Relaxed point defects in AgTiF5 (Immm)

Each is one defect in a periodic cell, named by the atoms that it adds and removes. Nearby atoms may have rearranged, and its site needn't be the most stable one. Unless it was free, the lattice is the bulk crystal's, which may come from another functional.

One Ti vacancy (Ag8F40Ti7, charge -4), loosely relaxed in r2SCAN:
55
Lattice="-7.794 6.7746 0 7.794 6.7746 0 0 6.7746 -8.3593" pbc="T T T"
F -5.845 12.002 -8.354
F -2.119 12.041 -8.357
F 6.019 12.041 -8.356
F 1.948 15.096 -8.354
F 0.058 16.936 -8.351
Ti 1.949 16.936 -8.355
F 3.841 16.934 -8.358
F -2.125 10.159 -6.509
F -1.781 16.934 -6.509
F 1.955 16.935 -6.49
F -0.083 6.755 -6.009
F 1.928 10.17 -6.045
F -3.816 13.524 -6.011
F -0.093 13.576 -6.011
F 3.99 13.578 -6.011
Ag -5.841 10.156 -4.334
F -0.087 4.921 -4.195
Ti -3.889 6.773 -4.182
F -1.948 6.765 -4.188
Ti -0.009 6.773 -4.18
F 1.948 6.775 -4.174
F -3.799 8.623 -4.189
F -0.096 8.623 -4.164
F 3.985 8.627 -4.173
Ag -1.948 10.164 -4.182
Ag 5.843 10.164 -4.181
F -3.806 11.699 -4.192
F -0.094 11.701 -4.173
F 3.983 11.696 -4.178
Ti -3.889 13.55 -4.182
F -1.951 13.553 -4.191
Ti -0.01 13.551 -4.181
F 1.948 13.553 -4.179
F -0.095 15.401 -4.194
Ag 1.941 10.161 -4.02
F -3.793 6.742 -2.355
F -0.095 6.794 -2.352
F 3.999 6.799 -2.354
F -0.101 13.522 -2.354
F -5.841 10.124 -2.306
F -2.131 3.395 -1.855
F -1.759 10.17 -1.855
F 1.95 10.163 -1.862
Ag 0.024 0.262 -0.002
Ti -1.905 3.39 -0.002
F -0.155 3.395 -0.005
F 1.958 5.591 -0.028
Ag 0.023 6.508 0
Ag 3.88 6.52 -0.004
Ag -3.918 7.036 -0.005
F -5.843 7.961 -0.026
F -1.782 8.287 -0.007
F 5.68 8.286 -0.007
F -3.741 10.169 -0.016
Ti -1.991 10.164 -0.004

One interstitial F atom (Ag8F41Ti8, charge -1), loosely relaxed in r2SCAN:
57
Lattice="-7.794 6.7746 0 7.794 6.7746 0 0 6.7746 -8.3593" pbc="T T T"
F -1.795 12.135 -8.292
F 5.737 12.102 -8.261
F -1.899 15.138 -8.277
Ti -1.88 17.008 -8.254
Ti -1.899 10.255 -8.195
F 1.625 15.052 -8.191
F -1.948 8.403 -8.125
F -0.046 17.162 -8.131
F -3.692 10.578 -7.786
F 1.977 17.013 -6.709
F 1.942 10.133 -6.581
F 5.682 10.212 -6.412
F -1.433 10.335 -6.399
F 0.132 6.717 -6.117
F 3.662 13.481 -6.053
F -3.994 13.619 -6.086
F 0.183 13.514 -6.004
F -1.971 6.686 -4.469
Ag -5.834 10.118 -4.362
F -3.868 11.617 -4.412
F -1.951 13.531 -4.36
F -0.02 4.831 -4.303
Ti -0.024 6.694 -4.283
F -3.85 8.621 -4.283
F -0.022 8.555 -4.269
Ti -3.908 13.479 -4.255
Ag 1.915 10.083 -4.15
Ti 3.88 13.53 -4.232
Ti -0.004 13.551 -4.189
F -0.021 15.421 -4.216
F 1.929 6.681 -4.148
F 3.862 8.561 -4.123
Ag -1.901 10.148 -4.083
F 0.043 11.697 -4.111
F 3.822 11.664 -4.139
Ag 5.788 10.119 -4.04
F 1.948 13.598 -3.962
F -0.158 6.673 -2.455
F 3.987 6.514 -2.438
F -3.636 6.828 -2.413
F -0.198 13.624 -2.353
F 2.037 3.385 -1.935
F 1.238 10.05 -1.862
F -1.915 10.237 -1.752
F -1.967 3.488 -1.686
F 3.457 9.171 -1.2
F 2.128 11.931 -0.396
Ti 2.142 10.04 -0.217
F 0.072 3.403 -0.136
Ti 1.996 3.376 -0.075
F 2.021 5.241 -0.076
Ag -3.836 6.75 -0.063
Ag 0.014 6.732 -0.072
Ag 3.855 6.932 -0.091
F -5.818 8.277 -0.095
Ag 0.1 13.375 -0.067
F -3.883 10.134 -0.016

One interstitial Ag atom (Ag9F40Ti8, charge +1), relaxed in r2SCAN:
57
Lattice="-7.794 6.7746 0 7.794 6.7746 0 0 6.7746 -8.3593" pbc="T T T"
F 1.949 15.093 -8.267
F 5.849 15.092 -8.273
Ti -1.897 10.173 -8.194
F -5.86 12.027 -8.231
F -1.929 12.026 -8.231
Ti 1.902 16.948 -8.191
F 0.025 10.163 -8.045
F -0.022 16.942 -8.032
F 2.244 10.188 -6.614
F 5.532 10.19 -6.613
F -2.145 10.15 -6.391
F -5.635 10.155 -6.389
F -0.013 6.787 -6.028
F -3.897 13.206 -6.02
F 0.01 13.557 -6.029
F 3.896 13.767 -6.014
F 3.894 8.664 -4.638
F 3.892 11.611 -4.509
Ag 1.72 10.174 -4.379
Ag 6.069 10.177 -4.381
F 0.085 4.913 -4.205
F -1.953 6.69 -4.196
Ti -0.004 6.777 -4.192
Ti 3.893 6.823 -4.241
F 1.95 6.851 -4.21
F -0.077 8.643 -4.194
F -0.089 11.688 -4.201
F 1.946 13.47 -4.196
Ti 3.893 13.475 -4.212
F -1.958 13.627 -4.208
Ti -0.004 13.552 -4.192
F 0.069 15.419 -4.201
Ag -5.737 10.157 -4.092
Ag -2.062 10.159 -4.091
F -3.898 8.516 -3.829
F -3.899 11.808 -3.759
Ag 3.895 10.023 -2.644
F -3.898 6.267 -2.403
F 0.009 6.776 -2.357
F 3.894 7.366 -2.444
F -0.009 13.556 -2.358
F 1.555 3.378 -1.853
F -1.555 10.159 -1.85
F -1.779 3.416 -1.717
F 1.775 10.189 -1.713
F -3.895 10.161 -0.427
Ti 1.974 3.392 -0.068
F 1.994 5.257 -0.091
F 5.811 5.259 -0.084
Ag 3.901 6.794 -0.064
F -5.806 8.303 -0.056
F -1.975 8.305 -0.053
Ti -1.967 10.169 -0.064
F 3.898 10.184 -0.072
Ag -3.89 6.769 -0.047
Ag 0.009 6.779 -0.016
Ag -0.001 13.559 -0.016

One interstitial Ti atom (Ag8F40Ti9, charge +4), loosely relaxed in r2SCAN:
57
Lattice="-7.794 6.7746 0 7.794 6.7746 0 0 6.7746 -8.3593" pbc="T T T"
Ti -1.891 10.193 -8.283
Ag 0.123 13.548 -8.293
Ag 7.673 13.547 -8.293
Ti 1.879 16.964 -8.279
F -3.9 16.787 -8.232
Ag 3.901 12.888 -7.895
F 1.536 9.959 -6.638
F -1.557 16.735 -6.637
F -1.953 9.958 -6.543
F 1.931 16.723 -6.54
F -3.892 13.821 -6.052
F 0.032 6.913 -5.956
F -0.031 13.687 -5.957
F 3.905 13.925 -5.913
Ag 1.809 10.548 -4.429
Ag 5.983 10.547 -4.426
F 3.895 11.78 -4.417
Ti -3.896 13.563 -4.307
Ag -1.912 10.162 -4.155
F -3.895 11.79 -4.158
F 0.157 5.082 -4.109
Ti -3.897 6.875 -4.093
F -1.921 6.871 -4.079
Ti 0.004 6.948 -4.11
F 2.05 6.974 -4.131
F 0.094 8.802 -4.136
Ag -5.877 10.162 -4.149
F -0.157 11.859 -4.108
F 1.923 13.647 -4.084
Ti -0.004 13.725 -4.111
F -2.048 13.751 -4.125
F -0.093 15.578 -4.139
F -3.899 8.711 -3.87
F 3.896 8.79 -3.683
F -3.895 6.513 -2.303
F 0.154 6.959 -2.275
F -0.143 13.736 -2.275
F 3.893 6.996 -2.149
F 2.464 10.039 -1.989
F 5.322 10.046 -1.989
F 1.892 3.257 -1.864
F -1.931 10.028 -1.869
Ti 3.897 8.827 -1.766
F 2.581 8.341 -0.366
F 5.206 8.34 -0.367
F -0.147 3.011 -0.278
F 0.135 9.79 -0.287
Ti 1.957 3.179 -0.056
F -1.784 5.185 -0.081
F -5.828 8.109 -0.06
F -1.963 8.108 -0.062
Ti -1.959 9.953 -0.06
F 1.778 11.955 -0.075
F -3.904 3.624 -0.009
F 1.87 5.058 -0.009
Ag -3.898 6.73 -0.048
F -1.864 11.831 -0.015

Ti in place of one Ag atom (Ag7F40Ti9, charge +3), loosely relaxed in r2SCAN:
56
Lattice="-7.794 6.7746 0 7.794 6.7746 0 0 6.7746 -8.3593" pbc="T T T"
F -1.957 11.995 -8.358
F 1.958 11.99 -8.354
Ag -0.001 13.552 -8.353
F 1.368 18.988 -8.358
F -2.017 9.835 -6.591
F 2.015 9.836 -6.59
F -5.775 10.465 -6.592
F 5.782 10.483 -6.591
F 0.009 6.773 -6.474
F -3.757 13.549 -6.027
F 3.763 13.551 -6.033
F 0.002 13.55 -5.83
F 0.004 4.942 -4.51
F 0.002 8.601 -4.507
F -1.922 6.772 -4.381
F 1.933 6.772 -4.37
Ti 0.008 6.771 -4.306
Ti -3.891 6.773 -4.181
F -3.891 8.632 -4.179
F 3.901 8.632 -4.176
Ag -5.82 10.157 -4.182
Ag -1.967 10.162 -4.183
Ag 1.973 10.16 -4.186
Ag 5.828 10.158 -4.184
F -3.894 11.688 -4.18
F 3.903 11.688 -4.19
Ti -3.889 13.548 -4.178
F -1.923 13.547 -3.981
Ti 0.008 13.547 -4.038
F 1.935 13.546 -3.988
F 0.002 11.714 -3.862
F 0.004 15.379 -3.853
F 0 6.772 -2.52
F -3.751 6.767 -2.333
F 3.759 6.769 -2.329
F 0.01 13.542 -1.895
F -5.782 9.849 -1.775
F 5.784 9.844 -1.776
F -2.012 10.481 -1.776
F 2.019 10.476 -1.782
F -1.357 1.325 -0.004
F 1.375 1.313 -0.005
F -3.896 3.391 -0.006
Ti -1.93 3.413 -0.003
Ti 1.931 3.401 -0.002
F 3.898 3.391 -0.003
F 0.002 3.578 0
Ti -7.789 6.775 -0.006
Ag -3.943 6.775 -0.002
Ag 3.942 6.774 -0.001
F -1.961 8.332 -0.001
F 1.959 8.326 -0.013
F 0 9.964 -0.003
Ti -1.932 10.144 -0.004
Ti 1.93 10.135 -0.009
F -1.357 12.227 0
